Relaxed point defects in In7AlSb8 (F-43m)

Each is one defect in a periodic cell, named by the atoms that it adds and removes. Nearby atoms may have rearranged, and its site needn't be the most stable one. Unless it was free, the lattice is the bulk crystal's, which may come from another functional.

One Sb vacancy (Al4In28Sb31, charge -3), loosely relaxed in r2SCAN+rVV10:
63
Lattice="0 12.9466 0 -12.9466 0 0 0 0 12.9466" pbc="T T T"
Al -0.01 6.46 0.033
Al -6.49 12.942 0.036
In -3.2 3.202 0.094
In -9.742 9.746 0.095
Sb -1.453 1.382 1.332
Sb -11.561 11.497 1.33
Sb -1.552 8.094 1.548
Sb -4.857 11.395 1.546
Sb -8.085 1.561 1.581
Sb -11.393 4.865 1.58
Sb -4.827 4.898 1.67
Sb -8.047 8.122 1.673
In -0.082 3.124 3.141
In -9.829 12.874 3.139
In -3.182 0.101 3.154
In -6.487 3.249 3.232
In -9.697 6.457 3.229
In -12.841 9.767 3.153
In -3.186 6.562 3.257
In -6.392 9.771 3.262
Sb -1.581 4.879 4.844
Sb -8.072 11.38 4.846
Sb -11.416 1.537 4.888
Sb -4.843 1.638 4.866
Sb -8.027 4.919 4.938
Sb -11.308 8.102 4.865
Sb -1.545 11.402 4.857
Sb -4.859 8.095 4.985
In -6.436 0.027 6.548
In -9.728 3.219 6.451
In -3.218 3.291 6.471
In -12.924 6.512 6.545
Al -6.446 6.504 6.5
In -9.659 9.735 6.467
In -3.155 9.788 6.547
Al -0.018 12.93 6.495
Sb -1.577 1.603 8.026
Sb -11.35 11.368 8.028
Sb -8.141 1.615 8.149
Sb -11.333 4.809 8.146
Sb -4.885 4.949 8.076
Sb -8.002 8.068 8.073
Sb -1.512 8.224 8.236
Sb -4.723 11.433 8.233
In -6.501 3.286 9.722
In -9.671 6.457 9.719
In -3.196 6.532 9.747
In -6.416 9.753 9.748
In -9.835 0.058 9.817
In -12.886 3.115 9.817
In -3.066 0.13 9.98
In -12.831 9.896 9.987
Sb -4.977 1.644 11.438
Sb -8.128 4.828 11.41
Sb -1.563 4.885 11.395
Sb -11.314 7.981 11.438
Sb -4.736 8.212 11.41
Sb -8.062 11.386 11.396
Sb -11.706 1.242 11.6
In -1.063 11.905 11.598
In -2.922 10.025 12.795
In -9.863 3.088 12.883
In -6.424 6.525 12.941

One Sb vacancy (Al4In28Sb31, charge +1), relaxed in r2SCAN+rVV10:
63
Lattice="0 12.9466 0 -12.9466 0 0 0 0 12.9466" pbc="T T T"
In -9.769 3.18 0.028
In -3.226 3.228 0.038
In -6.531 6.424 0.028
In -9.726 9.739 0.033
In -3.545 9.407 0.306
Sb -1.514 1.485 1.411
Sb -11.487 11.444 1.396
Sb -8.028 1.557 1.558
Sb -11.391 4.923 1.557
Sb -4.852 4.856 1.645
Sb -1.509 8.025 1.616
Sb -8.102 8.107 1.64
Sb -4.923 11.445 1.617
In -9.781 0.01 3.151
In -3.136 0.061 3.2
In -12.938 3.178 3.155
In -9.719 6.471 3.25
In -12.892 9.815 3.194
In -6.484 3.231 3.25
In -3.243 6.472 3.289
In -6.481 9.71 3.284
Sb -4.83 1.604 4.841
Sb -11.349 8.123 4.839
Sb -11.385 1.566 4.891
Sb -1.601 4.823 4.858
Sb -8.032 4.921 4.91
Sb -8.127 11.353 4.857
Sb -1.553 11.397 4.905
Sb -4.899 8.057 4.952
In -9.705 3.249 6.446
Al -12.943 0.016 6.468
In -3.248 3.223 6.499
Al -6.472 6.479 6.487
In -0.007 6.528 6.494
In -9.724 9.7 6.495
In -3.221 9.745 6.487
In -6.42 12.944 6.501
Sb -4.88 4.935 8.049
Sb -8.013 8.071 8.05
Sb -8.061 1.642 8.078
Sb -1.514 1.58 8.065
Sb -11.307 4.896 8.077
Sb -11.363 11.445 8.054
Sb -1.589 8.212 8.185
Sb -4.715 11.387 8.208
In -9.696 0.074 9.723
In -6.422 3.238 9.699
In -12.873 3.253 9.715
In -9.702 6.524 9.703
In -3.175 6.469 9.711
In -6.468 9.781 9.699
In -12.937 9.91 9.835
In -2.969 12.925 9.907
Sb -8.137 4.804 11.335
Sb -4.92 8.032 11.282
Sb -11.426 1.526 11.382
Sb -4.858 1.539 11.408
Sb -1.562 4.879 11.379
Sb -11.406 8.084 11.415
Sb -8.062 11.387 11.375
In -0.426 12.567 12.32
Al -0.021 6.458 12.917
Al -6.486 12.935 12.915

One Sb vacancy (Al4In28Sb31, charge -1), relaxed in r2SCAN+rVV10:
63
Lattice="0 12.9466 0 -12.9466 0 0 0 0 12.9466" pbc="T T T"
In -3.199 3.214 0.03
Al -0.037 6.483 0.032
In -9.735 9.748 0.03
Al -6.469 12.913 0.029
Sb -1.532 1.385 1.369
Sb -11.562 11.417 1.37
Sb -8.05 1.575 1.545
Sb -11.376 4.898 1.546
Sb -4.84 4.863 1.632
Sb -1.586 8.046 1.586
Sb -8.088 8.102 1.629
Sb -4.903 11.362 1.578
In -9.819 0.002 3.107
In -0.001 3.128 3.108
In -3.234 0.047 3.178
In -6.482 3.244 3.233
In -9.713 6.468 3.236
In -12.903 9.722 3.185
In -3.219 6.489 3.265
In -6.461 9.729 3.257
Sb -1.584 4.812 4.831
Sb -8.136 11.362 4.828
Sb -11.394 1.554 4.89
Sb -4.843 1.636 4.874
Sb -8.033 4.92 4.92
Sb -11.317 8.109 4.878
Sb -4.9 8.052 4.945
Sb -1.562 11.394 4.861
In -6.467 0.021 6.503
In -9.708 3.243 6.462
In -3.222 3.262 6.506
In -12.931 6.484 6.51
Al -6.466 6.489 6.494
In -9.687 9.728 6.506
In -3.206 9.745 6.477
Al -0.013 12.942 6.457
Sb -1.504 1.601 8.05
Sb -11.353 11.447 8.044
Sb -8.118 1.62 8.14
Sb -11.33 4.831 8.142
Sb -4.877 4.954 8.074
Sb -7.997 8.075 8.078
Sb -1.572 8.205 8.188
Sb -4.746 11.381 8.186
In -6.439 3.246 9.703
In -9.703 6.51 9.706
In -9.802 0.101 9.83
In -12.85 3.153 9.835
In -3.216 6.537 9.761
In -6.413 9.74 9.762
In -0.017 9.979 9.848
In -2.972 12.931 9.849
Sb -4.865 1.527 11.41
Sb -8.094 4.854 11.366
Sb -1.555 4.903 11.38
Sb -11.424 8.084 11.411
Sb -4.704 8.248 11.429
Sb -8.053 11.398 11.378
Sb -11.613 1.337 11.607
In -0.875 12.071 12.238
In -9.797 3.153 12.883
In -6.406 6.54 12.921
In -2.915 10.028 12.896

One Sb vacancy (Al4In28Sb31, charge -2, atomic moments summing to 0.5 μB), relaxed in r2SCAN+rVV10:
63
Lattice="0 12.9466 0 -12.9466 0 0 0 0 12.9466" pbc="T T T"
Al -0.018 6.47 0.034
Al -6.48 12.931 0.035
In -3.194 3.213 0.073
In -9.74 9.758 0.072
Sb -1.471 1.369 1.319
Sb -11.581 11.482 1.319
Sb -8.072 1.565 1.569
Sb -11.384 4.876 1.567
Sb -1.558 8.071 1.577
Sb -4.88 11.39 1.578
Sb -4.838 4.887 1.654
Sb -8.067 8.116 1.655
In -0.048 3.116 3.118
In -9.832 12.9 3.118
In -3.186 0.091 3.162
In -6.488 3.25 3.234
In -9.699 6.458 3.233
In -12.855 9.763 3.162
In -3.203 6.529 3.263
In -6.422 9.748 3.265
Sb -1.585 4.844 4.834
Sb -8.107 11.365 4.837
Sb -11.401 1.547 4.888
Sb -4.839 1.641 4.866
Sb -8.026 4.923 4.936
Sb -11.307 8.109 4.866
Sb -1.544 11.404 4.859
Sb -4.87 8.08 4.973
In -6.452 0.024 6.517
In -9.718 3.234 6.462
In -3.224 3.283 6.491
In -12.928 6.498 6.516
Al -6.448 6.501 6.5
In -9.668 9.725 6.492
In -3.171 9.78 6.517
Al -0.01 12.94 6.478
Sb -1.537 1.609 8.037
Sb -11.341 11.412 8.038
Sb -8.128 1.617 8.145
Sb -11.335 4.823 8.146
Sb -4.878 4.957 8.082
Sb -7.992 8.071 8.083
Sb -1.536 8.219 8.212
Sb -4.734 11.414 8.211
In -6.474 3.271 9.714
In -9.682 6.479 9.713
In -9.817 0.085 9.832
In -12.864 3.131 9.833
In -3.195 6.539 9.757
In -6.411 9.754 9.758
In -3.03 0.08 9.91
In -12.876 9.928 9.915
Sb -4.928 1.601 11.436
Sb -8.122 4.831 11.396
Sb -1.555 4.895 11.391
Sb -11.352 8.025 11.433
Sb -4.726 8.223 11.419
Sb -8.054 11.394 11.391
Sb -11.678 1.27 11.612
In -1.053 11.907 11.815
In -9.844 3.103 12.882
In -6.425 6.53 12.927
In -2.952 9.998 12.88

One Al vacancy (Al3In28Sb32, charge -3), relaxed in r2SCAN+rVV10:
63
Lattice="0 12.9466 0 -12.9466 0 0 0 0 12.9466" pbc="T T T"
In -6.477 6.471 0.007
Al -0.013 6.473 0.009
In -3.253 9.69 0.009
Al -6.468 12.93 0.009
Sb -11.374 4.905 1.549
Sb -8.036 1.566 1.551
Sb -1.626 1.614 1.627
Sb -4.852 4.853 1.644
Sb -1.598 8.008 1.597
Sb -8.093 8.097 1.646
Sb -11.331 11.322 1.622
Sb -4.933 11.345 1.598
In -9.698 0.007 3.241
In -12.937 3.248 3.241
In -0.008 9.69 3.249
In -6.562 3.282 3.278
In -9.66 6.38 3.276
In -3.343 6.567 3.343
In -6.376 9.603 3.345
In -3.253 12.933 3.253
Sb -11.384 1.56 4.919
Sb -4.861 1.641 4.861
Sb -1.644 4.851 4.85
Sb -11.304 8.08 4.858
Sb -8.093 11.302 4.85
Sb -1.597 11.344 4.931
Sb -7.873 5.07 4.996
Sb -5.151 7.792 5.153
In -9.626 3.318 6.332
In -3.342 9.602 6.376
In -0.006 6.468 6.475
In -6.477 12.941 6.477
Al -0.01 12.929 6.467
In -3.278 3.283 6.562
In -9.657 9.659 6.558
Sb -4.999 5.073 7.87
Sb -7.87 7.94 7.87
Sb -1.552 1.566 8.036
Sb -11.371 11.388 8.033
Sb -8.069 1.686 8.071
Sb -11.261 4.875 8.069
Sb -1.643 8.096 8.093
Sb -4.849 11.301 8.092
In -6.331 3.322 9.628
In -9.628 6.616 9.626
In -9.678 0.032 9.673
In -3.243 0.008 9.698
In -12.913 3.266 9.675
In -3.28 6.384 9.656
In -12.937 9.705 9.696
In -6.56 9.662 9.655
Sb -11.325 1.62 11.324
Sb -8.07 4.878 11.261
Sb -4.862 8.082 11.302
Sb -1.627 11.319 11.33
Sb -4.919 1.562 11.386
Sb -1.555 4.907 11.371
Sb -11.385 8.027 11.386
Sb -8.035 11.391 11.368
In -0.003 0 12.945
In -3.241 3.249 12.939
In -9.675 3.265 12.911
In -9.695 9.706 12.936

One In vacancy (Al4In27Sb32, charge -3), loosely relaxed in r2SCAN+rVV10:
63
Lattice="0 12.9466 0 -12.9466 0 0 0 0 12.9466" pbc="T T T"
Al 0 6.475 0.003
Al -6.47 12.944 0.003
In -3.153 3.165 0.073
In -9.781 9.795 0.073
Sb -1.343 1.444 1.344
Sb -11.502 11.606 1.346
Sb -1.536 8.104 1.542
Sb -4.841 11.408 1.542
Sb -8.056 1.565 1.56
Sb -11.379 4.89 1.56
Sb -4.833 4.854 1.614
Sb -8.094 8.116 1.615
In -3.113 0.137 3.118
In -12.805 9.831 3.118
In -6.479 3.233 3.223
In -0.071 3.165 3.154
In -9.711 6.466 3.224
In -3.2 6.518 3.204
In -6.425 9.743 3.206
In -9.776 12.871 3.156
Sb -4.835 1.611 4.841
Sb -1.61 4.853 4.837
Sb -11.333 8.109 4.843
Sb -8.091 11.332 4.84
Sb -1.536 11.407 4.845
Sb -11.389 1.554 4.885
Sb -8.044 4.901 4.916
Sb -4.904 8.04 4.905
In -3.203 9.742 6.426
In -6.483 0.017 6.489
In -9.727 3.218 6.475
In -3.219 3.235 6.485
In -12.929 6.461 6.489
Al -6.471 6.473 6.475
In -9.709 9.726 6.487
Al -0.001 12.944 6.474
Sb -4.913 4.901 8.048
Sb -8.042 8.031 8.05
Sb -1.555 1.566 8.061
Sb -1.613 8.112 8.095
Sb -4.832 11.333 8.095
Sb -11.38 11.39 8.061
Sb -8.151 1.583 8.156
Sb -11.364 4.793 8.156
In -6.475 3.22 9.732
In -9.725 6.47 9.731
In -3.221 6.466 9.715
In -6.479 9.725 9.715
In -0.073 9.792 9.781
In -3.151 12.872 9.783
In -9.872 0.087 9.875
In -12.86 3.073 9.877
Sb -4.838 8.108 11.341
Sb -4.882 1.555 11.391
Sb -8.153 4.793 11.372
Sb -1.556 4.889 11.382
Sb -11.389 8.063 11.39
Sb -8.057 11.39 11.381
Sb -1.341 11.602 11.505
Sb -11.731 1.214 11.734
In -3.114 9.831 12.813
In -9.873 3.071 12.865
In -6.487 6.462 12.936

One interstitial Sb atom (Al4In28Sb33, charge +1), loosely relaxed in r2SCAN+rVV10:
65
Lattice="0 12.9466 0 -12.9466 0 0 0 0 12.9466" pbc="T T T"
In -9.633 3.244 0.005
In -3.227 9.784 0.004
Al -6.594 12.821 0.072
Al -0.331 6.136 0.333
Sb -1.556 1.556 1.544
Sb -8.036 1.556 1.597
Sb -4.912 4.92 1.553
Sb -8.068 8.103 1.587
Sb -11.311 11.349 1.589
Sb -4.913 11.382 1.598
Sb -11.304 4.813 1.658
Sb -1.652 8.114 1.652
Sb -2.042 4.427 2.041
In -3.224 0.017 3.228
In -6.454 3.243 3.225
In -9.634 6.466 3.229
In -6.504 9.731 3.246
In -0.004 9.782 3.227
In -9.678 12.907 3.252
In -12.665 3.033 3.42
In -3.42 6.754 3.427
Sb -4.826 1.644 4.832
Sb -11.242 8.174 4.771
Sb -8.035 4.874 4.914
Sb -1.546 4.915 4.911
Sb -8.085 11.323 4.901
Sb -1.594 11.381 4.915
Sb -11.299 1.347 5.119
Sb -5.117 8.116 5.119
In -6.439 0.03 6.445
In -9.687 3.224 6.502
In -3.224 3.249 6.458
In -12.808 6.611 6.458
In -9.703 9.714 6.535
In -3.251 9.737 6.506
Al -6.593 6.399 6.595
Al -0.07 12.822 6.598
Sb -1.595 1.557 8.039
Sb -4.914 4.876 8.041
Sb -8.097 1.571 8.089
Sb -11.316 4.883 8.067
Sb -8.137 7.993 8.137
Sb -1.59 8.104 8.065
Sb -11.422 11.28 8.14
Sb -4.899 11.326 8.096
In -0.003 3.242 9.638
In -3.227 6.468 9.637
In -6.51 3.219 9.679
In -6.536 9.71 9.705
In -9.704 12.883 9.708
In -3.247 12.912 9.685
In -9.841 6.485 9.84
In -12.931 9.573 9.839
Sb -11.243 1.7 11.247
Sb -4.772 8.174 11.246
Sb -5.123 1.35 11.298
Sb -1.656 4.815 11.305
Sb -8.067 4.882 11.312
Sb -1.585 11.348 11.313
Sb -8.137 11.278 11.424
Sb -11.618 7.798 11.618
In -3.433 3.046 12.661
In -12.805 0.009 12.809
In -6.459 6.608 12.808
In -9.842 9.575 12.93

One interstitial Sb atom (Al4In28Sb33, charge +3), relaxed in r2SCAN+rVV10:
65
Lattice="0 12.9466 0 -12.9466 0 0 0 0 12.9466" pbc="T T T"
Al -12.878 6.537 0.042
In -9.696 9.72 0.012
Sb -8.038 1.6 1.591
Sb -1.639 1.618 1.628
Sb -4.853 4.832 1.622
Sb -11.367 4.916 1.58
Sb -1.554 8.048 1.577
Sb -8.063 8.082 1.61
Sb -11.333 11.356 1.607
Sb -4.871 11.376 1.59
Sb -4.734 1.744 1.767
In -9.733 6.525 3.232
In -12.893 9.686 3.228
In -9.722 0.005 3.252
In -12.927 3.275 3.265
In -3.196 6.489 3.262
In -6.465 9.694 3.253
In -6.707 3.462 3.423
In -3.015 12.705 3.42
Sb -4.843 1.626 4.834
Sb -8.136 11.281 4.825
Sb -11.405 1.552 4.905
Sb -1.584 4.887 4.862
Sb -4.918 8.011 4.904
Sb -11.316 8.105 4.887
Sb -8.187 5.059 5.09
Sb -1.412 11.231 5.088
In -6.529 12.887 6.418
Al -12.895 0.013 6.549
In -9.76 3.186 6.508
In -3.178 3.287 6.471
In -12.927 6.491 6.49
In -9.708 9.709 6.523
In -3.277 9.651 6.505
Al -6.454 6.522 6.55
Sb -1.563 1.585 8.04
Sb -4.881 4.905 8.038
Sb -8.069 1.602 8.076
Sb -11.307 4.879 8.094
Sb -8.016 8.079 8.081
Sb -1.591 8.104 8.1
Sb -4.862 11.345 8.069
Sb -11.338 11.398 8.082
In -9.688 0.009 9.735
In -12.889 3.222 9.674
In -6.47 3.253 9.673
In -9.708 6.521 9.705
In -3.25 6.521 9.678
In -12.897 9.709 9.706
In -6.456 9.731 9.731
In -3.218 12.942 9.672
Sb -8.121 4.834 11.274
Sb -1.391 5.077 11.251
Sb -1.636 11.297 11.277
Sb -11.331 1.618 11.36
Sb -4.896 1.572 11.368
Sb -11.35 8.067 11.398
Sb -4.852 8.085 11.359
Sb -8.042 11.372 11.382
In -3.047 3.415 12.672
In -9.719 3.277 12.939
In -6.53 6.44 12.881
In -3.194 9.697 12.938
Al -6.504 12.912 12.918
In -0.034 12.892 12.885

One interstitial Sb atom (Al4In28Sb33, charge -1), relaxed in r2SCAN+rVV10:
65
Lattice="0 12.9466 0 -12.9466 0 0 0 0 12.9466" pbc="T T T"
In -3.272 3.221 0.021
In -3.231 9.741 0.008
In -9.706 3.273 0.059
Sb -7.981 1.491 1.47
Sb -11.452 4.997 1.494
Sb -1.57 8.047 1.534
Sb -4.867 11.426 1.543
Sb -1.62 1.63 1.641
Sb -4.85 4.926 1.616
Sb -8.043 8.186 1.578
Sb -11.333 11.374 1.621
In -9.727 0.093 3.234
In -12.878 3.238 3.23
In -6.443 3.244 3.171
In -9.762 6.707 3.161
In -12.932 9.702 3.196
In -6.441 9.805 3.216
In -3.221 6.525 3.258
In -3.179 12.901 3.269
Sb -9.13 4.161 3.821
Sb -4.809 1.597 4.814
Sb -1.607 4.857 4.834
Sb -8.09 11.392 4.831
Sb -4.874 8.149 4.885
Sb -11.338 8.176 4.907
Sb -1.567 11.288 4.897
Sb -11.494 1.466 4.989
Sb -7.014 4.351 5.907
In -6.481 0.063 6.471
In -9.776 3.249 6.493
In -3.257 3.279 6.483
In -0.027 6.502 6.454
In -9.709 9.829 6.493
In -3.254 9.752 6.51
Al -0.086 12.849 6.476
Al -6.341 6.712 6.571
Sb -1.575 1.562 8.004
Sb -8.066 8.126 8.041
Sb -8.158 1.586 8.139
Sb -11.333 4.923 8.093
Sb -4.803 4.991 8.138
Sb -1.629 8.115 8.104
Sb -11.401 11.419 8.078
Sb -4.865 11.39 8.103
In -3.229 0.052 9.724
In -12.915 3.201 9.665
In -6.451 3.251 9.669
In -9.681 6.513 9.718
In -12.921 9.71 9.709
In -6.469 9.726 9.689
In -3.144 6.487 9.817
In -9.702 12.915 9.776
Sb -8.088 4.855 11.32
Sb -4.838 8.124 11.328
Sb -1.612 11.337 11.312
Sb -11.31 1.635 11.356
Sb -4.936 1.563 11.387
Sb -1.551 4.83 11.38
Sb -11.399 8.031 11.391
Sb -8.041 11.312 11.373
In -0.022 0.027 12.939
In -6.481 6.502 12.913
Al -0.082 6.464 12.88
In -9.754 9.73 12.942
Al -6.481 12.862 12.879

One interstitial Sb atom (Al4In28Sb33, charge -3), loosely relaxed in r2SCAN+rVV10:
65
Lattice="0 12.9466 0 -12.9466 0 0 0 0 12.9466" pbc="T T T"
In -9.787 3.291 0.041
Al -12.941 6.468 0.044
In -3.331 9.752 0.043
Al -6.477 12.94 0.035
In -9.778 9.761 0.057
In -12.937 12.839 0.149
Sb -8.022 1.643 1.546
Sb -1.646 1.709 1.458
Sb -8.065 8.091 1.495
Sb -1.574 8.091 1.549
Sb -11.38 4.973 1.679
Sb -4.922 11.44 1.674
Sb -11.273 11.342 1.771
Sb -5.991 6.093 2.081
Sb -3.674 3.8 2.191
In -6.428 3.392 3.141
In -3.281 6.507 3.141
In -3.161 0.144 3.246
In -0.059 3.195 3.228
In -6.567 9.69 3.234
In -9.646 0.121 3.323
In -9.649 6.619 3.291
In -0.044 9.718 3.316
Sb -4.967 1.606 4.909
Sb -1.62 4.908 4.885
Sb -11.391 8.079 4.943
Sb -4.941 8.05 4.947
Sb -8.091 11.346 4.909
Sb -1.611 11.416 4.949
Sb -11.425 1.598 4.963
Sb -8.101 4.897 4.993
Al -0.025 0.002 6.508
In -9.769 3.272 6.518
In -3.316 3.291 6.46
Al -6.498 6.456 6.516
In -3.306 9.733 6.476
In -9.773 9.761 6.491
In -12.92 6.366 6.568
In -6.421 12.873 6.551
Sb -8.156 1.552 8.019
Sb -1.607 1.603 8.02
Sb -8.075 8.081 8.023
Sb -1.583 8.144 8.009
Sb -4.919 4.952 8.13
Sb -11.401 11.425 8.108
Sb -11.308 4.849 8.232
Sb -4.82 11.308 8.202
In -6.577 3.174 9.636
In -3.19 0.017 9.747
In -0.031 3.197 9.749
In -9.742 6.593 9.748
In -3.195 6.639 9.705
In -6.563 9.747 9.732
In -0.041 9.721 9.712
In -9.735 0.059 9.775
Sb -8.214 4.817 11.239
Sb -4.985 1.496 11.302
Sb -1.508 4.995 11.319
Sb -4.931 8.157 11.33
Sb -11.403 1.584 11.425
Sb -11.439 8.096 11.429
Sb -1.62 11.314 11.384
Sb -8.091 11.411 11.427
In -5.81 5.685 12.317
In -3.813 3.801 12.396

One interstitial Sb atom (Al4In28Sb33, charge +2, atomic moments summing to 0.5 μB), loosely relaxed in r2SCAN+rVV10:
65
Lattice="0 12.9466 0 -12.9466 0 0 0 0 12.9466" pbc="T T T"
In -9.669 3.216 0.011
In -9.769 9.649 0.012
In -3.252 9.748 0.012
Al -0.075 6.392 0.074
Al -6.57 12.846 0.07
Sb -8.047 1.549 1.599
Sb -1.611 1.6 1.61
Sb -11.346 4.851 1.619
Sb -4.869 4.861 1.611
Sb -8.08 8.074 1.608
Sb -1.619 8.066 1.618
Sb -11.342 11.338 1.61
Sb -4.919 11.369 1.599
Sb -1.827 4.641 1.83
In -6.516 9.724 3.248
In -6.476 3.205 3.266
In -9.67 6.461 3.252
In -0.012 9.748 3.25
In -9.689 12.897 3.251
In -3.267 12.942 3.267
In -12.702 3.042 3.426
In -3.425 6.713 3.428
Sb -11.286 8.133 4.809
Sb -4.879 1.593 4.88
Sb -8.049 4.873 4.919
Sb -1.608 4.86 4.872
Sb -8.11 11.301 4.9
Sb -1.599 11.369 4.919
Sb -11.295 1.368 5.099
Sb -5.1 8.121 5.1
In -9.693 3.222 6.514
In -3.266 3.206 6.477
In -12.869 6.547 6.45
In -9.724 9.694 6.529
In -3.249 9.724 6.516
In -6.489 12.926 6.493
Al -6.57 6.399 6.57
Al -0.072 12.846 6.57
Sb -1.598 1.551 8.048
Sb -4.92 4.873 8.05
Sb -8.114 1.575 8.113
Sb -11.34 4.862 8.08
Sb -8.099 8.005 8.1
Sb -1.609 8.074 8.08
Sb -11.414 11.316 8.101
Sb -4.894 11.305 8.114
In -6.517 3.222 9.692
In -0.009 3.218 9.668
In -3.252 6.461 9.671
In -6.527 9.695 9.722
In -9.721 12.888 9.722
In -3.246 12.901 9.694
In -9.763 6.457 9.769
In -0.013 9.649 9.768
Sb -5.1 1.369 11.295
Sb -11.283 1.66 11.283
Sb -1.62 4.85 11.347
Sb -8.078 4.86 11.345
Sb -4.809 8.133 11.286
Sb -1.607 11.337 11.345
Sb -8.101 11.315 11.413
Sb -11.461 7.954 11.461
In -3.428 3.044 12.703
In -12.869 0.023 12.871
In -6.447 6.547 12.872

One interstitial Sb atom (Al4In28Sb33, charge -2, atomic moments summing to 0.5 μB), relaxed in r2SCAN+rVV10:
65
Lattice="0 12.9466 0 -12.9466 0 0 0 0 12.9466" pbc="T T T"
In -9.797 3.288 0.029
Al -0.014 6.456 0.049
Al -6.482 12.927 0.016
In -9.783 9.749 0.051
In -3.328 9.747 0.054
In -0.007 12.863 0.128
Sb -1.671 1.752 1.413
Sb -8.005 8.083 1.424
Sb -8.036 1.627 1.53
Sb -1.591 8.074 1.568
Sb -11.373 4.98 1.666
Sb -11.298 11.342 1.735
Sb -4.912 11.453 1.663
Sb -5.934 6.016 2.185
Sb -3.742 3.848 2.257
In -3.118 0.13 3.209
In -0.036 3.177 3.189
In -9.639 6.662 3.223
In -6.574 9.709 3.195
In -9.669 0.097 3.291
In -6.498 3.273 3.257
In -3.209 6.571 3.335
In -0.038 9.719 3.296
Sb -11.423 1.59 4.936
Sb -4.886 1.587 4.92
Sb -1.567 4.867 4.906
Sb -11.36 8.104 4.914
Sb -8.103 11.34 4.877
Sb -1.584 11.424 4.934
Sb -8.111 4.943 4.967
Sb -4.961 8.117 4.972
Al -0.011 0.009 6.506
In -9.779 3.278 6.48
In -3.296 3.308 6.5
In -12.902 6.42 6.547
Al -6.476 6.467 6.518
In -9.757 9.764 6.5
In -3.279 9.773 6.486
In -6.447 12.878 6.515
Sb -8.158 1.571 7.989
Sb -1.588 1.603 8.031
Sb -8.064 8.081 8.034
Sb -1.602 8.137 8.022
Sb -4.915 4.96 8.141
Sb -11.399 11.421 8.102
Sb -11.322 4.86 8.202
Sb -4.832 11.331 8.187
In -6.575 3.167 9.626
In -3.178 0.01 9.742
In -9.762 6.597 9.736
In -3.184 6.618 9.746
In -6.54 9.744 9.742
In -0.037 9.718 9.711
In -9.722 0.059 9.752
In -0.026 3.211 9.76
Sb -8.237 4.802 11.211
Sb -4.996 1.473 11.284
Sb -11.392 1.578 11.407
Sb -1.545 4.946 11.376
Sb -11.455 8.083 11.432
Sb -4.933 8.135 11.363
Sb -1.624 11.303 11.384
Sb -8.099 11.402 11.415
In -3.902 3.781 12.424
In -5.888 5.686 12.367

One interstitial Al atom (Al5In28Sb32, charge +3), loosely relaxed in r2SCAN+rVV10:
65
Lattice="0 12.9466 0 -12.9466 0 0 0 0 12.9466" pbc="T T T"
Al -6.477 -0.001 0.023
In -3.241 3.229 0.012
In -9.661 9.755 0.046
In -9.722 3.257 0.063
Al -0.01 6.467 0.083
In -3.218 9.708 0.06
Sb -1.609 1.543 1.544
Sb -4.925 4.861 1.546
Sb -8.027 1.584 1.575
Sb -11.364 4.942 1.631
Sb -8.075 8.09 1.64
Sb -1.535 8.064 1.628
Sb -11.325 11.342 1.64
Sb -4.891 11.398 1.576
In -12.893 3.13 3.148
In -3.336 6.526 3.147
In -3.237 0.025 3.239
In -9.738 0.083 3.23
In -6.451 3.236 3.236
In -6.387 9.677 3.228
In -9.646 6.465 3.296
In -0.008 9.775 3.294
Sb -1.906 4.564 4.57
Sb -8.07 11.346 4.737
Sb -4.882 1.594 4.875
Sb -7.97 4.922 4.923
Sb -11.386 8.035 4.942
Sb -1.551 11.452 4.923
Sb -11.375 1.602 4.969
Sb -4.869 8.042 4.969
In -0.32 6.148 6.096
Al -0.004 0.04 6.502
In -9.658 3.303 6.462
Al -6.438 6.473 6.502
In -9.592 9.836 6.496
In -3.171 9.763 6.459
In -6.504 12.915 6.463
In -3.309 3.174 6.569
Al -11.602 7.816 7.772
Sb -11.426 4.943 8.004
Sb -1.529 7.992 7.998
Sb -8.086 1.632 8.075
Sb -1.534 1.598 8.081
Sb -4.88 4.947 8.086
Sb -8.009 8.067 8.054
Sb -4.842 11.332 8.075
Sb -11.355 11.421 8.056
In -9.67 0.036 9.743
In -3.258 0.041 9.706
In -6.43 3.214 9.708
In -6.441 9.748 9.741
In -0.01 3.295 9.772
In -9.666 6.548 9.796
In -3.178 6.471 9.772
In -12.865 9.75 9.79
Sb -11.311 1.651 11.34
Sb -8.111 4.799 11.306
Sb -4.824 8.113 11.34
Sb -1.668 11.307 11.3
Sb -4.915 1.555 11.414
Sb -8.025 11.397 11.393
Sb -1.555 4.92 11.456
Sb -11.379 8.039 11.491
In -6.513 6.497 12.882
In -12.918 12.901 12.881
